Relaxed structures: Cu2HfS3

Films of Cu2HfS3 with (010) faces were cut to different thicknesses. Each has the bulk's composition, and bare surfaces. Indices refer to the conventional cell of the ordered crystal (P21/m). The in-plane lattice was held at the bulk's, and all atoms relaxed.

Cu2HfS3 (P21/m), relaxed in r2SCAN:
{"group": "P2_1/m", "cell": {"a": 6.152, "b": 3.681, "c": 10.116, "beta": 94.22}, "sites": [["Cu", "2e", 0.0538, 0.75, 0.4132], ["Cu", "2e", 0.3568, 0.25, 0.7428], ["Hf", "2e", 0.0123, 0.25, 0.1715], ["S", "2e", 0.2063, 0.75, 0.6271], ["S", "2e", 0.2198, 0.25, 0.9461], ["S", "2e", 0.2772, 0.75, 0.2484]]}

Cu2HfS3 (P21/m), relaxed in r2SCAN+D3(BJ):
{"group": "P2_1/m", "cell": {"a": 6.079, "b": 3.66, "c": 10.027, "beta": 94.02}, "sites": [["Cu", "2e", 0.0485, 0.75, 0.4131], ["Cu", "2e", 0.3588, 0.25, 0.7424], ["Hf", "2e", 0.007, 0.25, 0.1706], ["S", "2e", 0.2144, 0.75, 0.6248], ["S", "2e", 0.2273, 0.25, 0.9486], ["S", "2e", 0.2737, 0.75, 0.2476]]}

The (010) surface of Cu2HfS3 (P21/m), 3.6 Å film, relaxed in r2SCAN:
12
Lattice="10.1159 -0.0083 0 -0.449 6.1365 0 0 0 14.8181" pbc="T T F"
S 2.705 2.068 6.037
S -0.045 4.935 6.144
S 6.637 0.821 6.555
Cu 4.394 0.89 6.892
Cu 1.888 3.945 6.888
Hf 1.628 0.477 7.421
Hf 8.039 5.651 7.397
Cu 7.779 2.184 7.93
Cu 5.273 5.238 7.926
S 3.029 5.308 8.264
S 9.712 1.194 8.674
S 6.962 4.06 8.781

The (010) surface of Cu2HfS3 (P21/m), 3.6 Å film, relaxed in PBEsol:
12
Lattice="9.9889 -0.0022 0 -0.4398 6.0471 0 0 0 14.8181" pbc="T T F"
S 2.673 2.04 6
S -0.03 4.848 6.14
S 6.541 0.822 6.552
Cu 4.324 0.872 6.885
Cu 1.872 3.881 6.893
Hf 1.605 0.48 7.423
Hf 7.944 5.565 7.395
Cu 7.677 2.164 7.925
Cu 5.225 5.173 7.933
S 3.008 5.223 8.266
S 9.579 1.197 8.678
S 6.876 4.005 8.818

The (010) surface of Cu2HfS3 (P21/m), 3.6 Å film, relaxed in r2SCAN+D3(BJ):
12
Lattice="10.0276 0.0124 0 -0.4326 6.0627 0 0 0 14.8181" pbc="T T F"
S 2.694 2.048 5.983
S -0.036 4.861 6.135
S 6.589 0.819 6.529
Cu 4.364 0.891 6.875
Cu 1.893 3.89 6.898
Hf 1.612 0.491 7.403
Hf 7.983 5.584 7.415
Cu 7.702 2.185 7.92
Cu 5.231 5.184 7.943
S 3.006 5.256 8.289
S 9.631 1.215 8.683
S 6.901 4.027 8.835

The (010) surface of Cu2HfS3 (P21/m), 3.6 Å film, relaxed in HSE06:
12
Lattice="10.2048 -0.0386 0 -0.4712 6.2574 0 0 0 14.8181" pbc="T T F"
S 2.685 2.088 6.051
S -0.089 5.081 6.124
S 6.717 0.799 6.584
Cu 4.433 0.906 6.871
Cu 1.868 4.016 6.857
Hf 1.64 0.468 7.411
Hf 8.093 5.751 7.408
Cu 5.301 5.313 7.947
Cu 7.865 2.203 7.961
S 3.017 5.42 8.234
S 9.822 1.138 8.694
S 7.049 4.13 8.767

The (010) surface of Cu2HfS3 (P21/m), 5.5 Å film, relaxed in r2SCAN:
18
Lattice="10.1159 -0.0083 0 -0.449 6.1365 0 0 0 16.6361" pbc="T T F"
S 6.515 0.949 6.162
S 0.084 4.925 6.196
S 2.45 1.774 6.45
Hf 8.097 5.826 6.717
Cu 1.882 3.859 6.931
Cu 4.443 1.012 6.969
Hf 1.81 0.337 8.318
S 9.418 1.31 8.318
Cu 6.917 1.791 8.318
S 7.224 4.183 8.318
S 3.311 4.946 8.318
Cu 5.481 5.606 8.318
Cu 4.443 1.012 9.667
Cu 1.882 3.859 9.705
Hf 8.097 5.826 9.919
S 2.45 1.774 10.187
S 0.084 4.925 10.44
S 6.515 0.949 10.474

The (010) surface of Cu2HfS3 (P21/m), 5.5 Å film, relaxed in PBEsol:
18
Lattice="9.9889 -0.0022 0 -0.4398 6.0471 0 0 0 16.6361" pbc="T T F"
S 0.105 4.853 6.247
S 6.356 0.962 6.257
S 2.351 1.732 6.436
Hf 8.006 5.817 6.737
Cu 4.256 0.824 6.972
Cu 1.89 3.802 6.964
Hf 1.748 0.275 8.318
S 9.337 1.387 8.318
Cu 7.022 1.862 8.318
S 7.212 4.147 8.318
S 3.352 4.863 8.318
Cu 5.52 5.601 8.318
Cu 4.256 0.824 9.664
Cu 1.89 3.802 9.672
Hf 8.006 5.817 9.899
S 2.351 1.732 10.201
S 6.356 0.962 10.379
S 0.105 4.853 10.389

The (010) surface of Cu2HfS3 (P21/m), 5.5 Å film, relaxed in r2SCAN+D3(BJ):
18
Lattice="10.0276 0.0124 0 -0.4326 6.0627 0 0 0 16.6361" pbc="T T F"
S 6.474 1.018 6.126
S 0.089 4.851 6.175
S 2.433 1.73 6.434
Hf 8.034 5.789 6.717
Cu 1.877 3.804 6.922
Cu 4.431 1.022 6.98
Hf 1.79 0.32 8.318
S 9.345 1.34 8.318
Cu 6.783 1.777 8.318
S 7.18 4.143 8.318
S 3.301 4.851 8.318
Cu 5.436 5.52 8.318
Cu 4.431 1.022 9.656
Cu 1.877 3.804 9.714
Hf 8.034 5.789 9.92
S 2.433 1.73 10.202
S 6.474 1.018 10.51
S 0.089 4.851 10.461

The (010) surface of Cu2HfS3 (P21/m), 5.5 Å film, relaxed in HSE06:
18
Lattice="10.2048 -0.0386 0 -0.4712 6.2574 0 0 0 16.6361" pbc="T T F"
S 6.564 0.862 6.216
S 0.067 5.072 6.18
S 2.409 1.813 6.457
Hf 8.163 5.909 6.704
Cu 4.399 0.926 6.836
Cu 1.898 3.948 6.893
Hf 1.828 0.372 8.318
S 9.502 1.265 8.318
Cu 7.158 1.86 8.318
S 7.314 4.272 8.318
S 3.309 5.11 8.318
Cu 5.546 5.754 8.318
Cu 1.898 3.948 9.743
Cu 4.399 0.926 9.8
Hf 8.163 5.909 9.932
S 2.409 1.813 10.179
S 6.564 0.862 10.42
S 0.067 5.072 10.456

The (010) surface of Cu2HfS3 (P21/m), 7.3 Å film, relaxed in r2SCAN:
24
Lattice="10.1159 -0.0083 0 -0.449 6.1365 0 0 0 18.4542" pbc="T T F"
S 6.532 0.907 6.248
S 2.469 1.884 6.155
S 0.023 4.97 6.181
Cu 4.343 0.935 6.712
Cu 1.889 3.913 6.782
Hf 8.061 5.846 7.042
Cu 5.352 5.42 7.745
Hf 1.706 0.341 7.818
Cu 7.19 2.031 8.156
S 3.219 5.019 8.174
S 9.435 1.323 8.514
S 7.093 4.268 8.564
S 2.574 1.86 9.891
S 0.232 4.806 9.94
S 6.448 1.109 10.281
Cu 2.477 4.097 10.298
Hf 7.961 5.787 10.636
Cu 4.315 0.708 10.709
Hf 1.606 0.282 11.413
Cu 7.778 2.215 11.672
Cu 5.323 5.193 11.743
S 3.135 5.222 12.206
S 9.644 1.158 12.273
S 7.198 4.244 12.299

The (010) surface of Cu2HfS3 (P21/m), 7.3 Å film, relaxed in PBEsol:
24
Lattice="9.9889 -0.0022 0 -0.4398 6.0471 0 0 0 18.4542" pbc="T T F"
S 6.447 0.889 6.246
S 2.45 1.861 6.166
S 0.065 4.886 6.194
Cu 4.283 0.891 6.765
Cu 1.912 3.866 6.812
Hf 7.989 5.757 7.052
Cu 5.346 5.371 7.812
Hf 1.696 0.336 7.855
Cu 7.083 1.952 8.167
S 3.228 4.947 8.21
S 9.316 1.319 8.544
S 7.046 4.171 8.57
S 2.503 1.874 9.884
S 0.234 4.726 9.91
S 6.322 1.098 10.244
Cu 2.466 4.093 10.288
Cu 4.203 0.673 10.642
Hf 7.853 5.708 10.6
Hf 1.56 0.288 11.403
Cu 7.637 2.179 11.642
Cu 5.266 5.154 11.689
S 3.102 5.156 12.208
S 9.485 1.159 12.26
S 7.1 4.184 12.288

The (010) surface of Cu2HfS3 (P21/m), 7.3 Å film, relaxed in r2SCAN+D3(BJ):
24
Lattice="10.0276 0.0124 0 -0.4326 6.0627 0 0 0 18.4542" pbc="T T F"
S 2.438 1.841 6.109
S 6.483 0.913 6.213
S 0.041 4.876 6.185
Cu 4.316 0.948 6.692
Cu 1.9 3.845 6.804
Hf 8.011 5.787 7.041
Cu 5.322 5.379 7.745
Hf 1.694 0.338 7.818
Cu 7.085 2.009 8.15
S 3.218 4.945 8.197
S 9.36 1.349 8.504
S 7.042 4.231 8.581
S 2.553 1.844 9.874
S 0.235 4.726 9.951
S 6.377 1.131 10.257
Cu 2.51 4.066 10.304
Hf 7.901 5.738 10.636
Cu 4.273 0.696 10.709
Hf 1.584 0.288 11.413
Cu 7.695 2.23 11.651
Cu 5.279 5.127 11.763
S 3.112 5.162 12.241
S 9.554 1.199 12.27
S 7.157 4.234 12.345

The (010) surface of Cu2HfS3 (P21/m), 7.3 Å film, relaxed in HSE06:
24
Lattice="10.2048 -0.0386 0 -0.4712 6.2574 0 0 0 18.4542" pbc="T T F"
S 2.457 1.91 6.166
S -0.031 5.126 6.167
S 6.606 0.885 6.264
Cu 4.375 0.945 6.664
Cu 1.845 3.978 6.746
Hf 8.1 5.947 7.063
Hf 1.71 0.345 7.8
Cu 5.364 5.497 7.751
S 3.188 5.138 8.134
Cu 7.286 2.081 8.153
S 9.519 1.282 8.542
S 7.152 4.353 8.579
S 2.582 1.866 9.875
S 0.215 4.937 9.913
S 6.546 1.08 10.32
Cu 2.447 4.138 10.301
Cu 4.369 0.722 10.703
Hf 8.023 5.874 10.654
Hf 1.633 0.272 11.391
Cu 7.889 2.241 11.708
Cu 5.358 5.274 11.79
S 3.127 5.334 12.19
S 9.765 1.093 12.288
S 7.276 4.309 12.288

The (010) surface of Cu2HfS3 (P21/m), 9.1 Å film, relaxed in r2SCAN:
30
Lattice="10.1159 -0.0083 0 -0.449 6.1365 0 0 0 20.2723" pbc="T T F"
S 6.499 0.898 6.128
S 0.11 4.924 6.262
S 2.447 1.799 6.399
Cu 4.361 0.843 6.804
Hf 8.117 5.89 6.809
Cu 1.936 3.865 6.895
Hf 1.762 0.247 8.133
Cu 7.13 1.997 8.065
S 3.377 4.968 8.225
Cu 5.539 5.736 8.189
S 7.227 4.253 8.349
S 9.401 1.362 8.37
Cu 4.111 0.373 10.136
S 6.277 1.144 10.136
S 2.343 1.754 10.136
Cu 2.357 4.02 10.136
S 0.225 4.91 10.136
Hf 7.986 5.871 10.136
S 9.401 1.362 11.902
S 7.227 4.253 11.923
S 3.377 4.968 12.048
Hf 1.762 0.247 12.14
Cu 5.539 5.736 12.083
Cu 7.13 1.997 12.207
Cu 1.936 3.865 13.377
Cu 4.361 0.843 13.468
Hf 8.117 5.89 13.464
S 2.447 1.799 13.873
S 0.11 4.924 14.01
S 6.499 0.898 14.144

The (010) surface of Cu2HfS3 (P21/m), 9.1 Å film, relaxed in PBEsol:
30
Lattice="9.9889 -0.0022 0 -0.4398 6.0471 0 0 0 20.2723" pbc="T T F"
S 6.38 0.916 6.199
S 0.111 4.823 6.314
S 2.399 1.744 6.41
Cu 4.264 0.752 6.892
Cu 1.927 3.789 6.929
Hf 8.022 5.841 6.855
Cu 7.08 1.979 8.11
Hf 1.735 0.209 8.173
S 3.383 4.852 8.243
Cu 5.515 5.684 8.288
S 9.318 1.408 8.396
S 7.171 4.199 8.391
Cu 4.017 0.339 10.136
S 6.133 1.208 10.136
S 2.292 1.751 10.136
Cu 2.312 4.004 10.136
S 0.201 4.825 10.136
Hf 7.852 5.867 10.136
S 9.318 1.408 11.876
S 7.171 4.199 11.882
S 3.383 4.852 12.03
Cu 5.515 5.684 11.984
Hf 1.735 0.209 12.099
Cu 7.08 1.979 12.163
Cu 1.927 3.789 13.343
Cu 4.264 0.752 13.38
Hf 8.022 5.841 13.417
S 2.399 1.744 13.863
S 0.111 4.823 13.959
S 6.38 0.916 14.073

The (010) surface of Cu2HfS3 (P21/m), 9.1 Å film, relaxed in r2SCAN+D3(BJ):
30
Lattice="10.0276 0.0124 0 -0.4326 6.0627 0 0 0 20.2723" pbc="T T F"
S 6.436 0.935 6.116
S 0.11 4.83 6.272
S 2.415 1.745 6.372
Cu 4.322 0.807 6.819
Hf 8.055 5.854 6.811
Cu 1.939 3.798 6.902
Hf 1.742 0.228 8.14
Cu 7.051 2.007 8.062
S 3.381 4.879 8.225
Cu 5.507 5.712 8.259
S 9.335 1.405 8.365
S 7.18 4.234 8.367
Cu 4.079 0.359 10.136
S 6.203 1.206 10.136
S 2.321 1.733 10.136
Cu 2.366 3.984 10.136
S 0.224 4.821 10.136
Hf 7.938 5.858 10.136
S 9.335 1.405 11.908
S 7.18 4.234 11.905
S 3.381 4.879 12.047
Cu 5.507 5.712 12.013
Hf 1.742 0.228 12.132
Cu 7.051 2.007 12.21
Cu 1.939 3.798 13.371
Cu 4.322 0.807 13.454
Hf 8.055 5.854 13.461
S 2.415 1.745 13.9
S 0.11 4.83 14
S 6.436 0.935 14.157
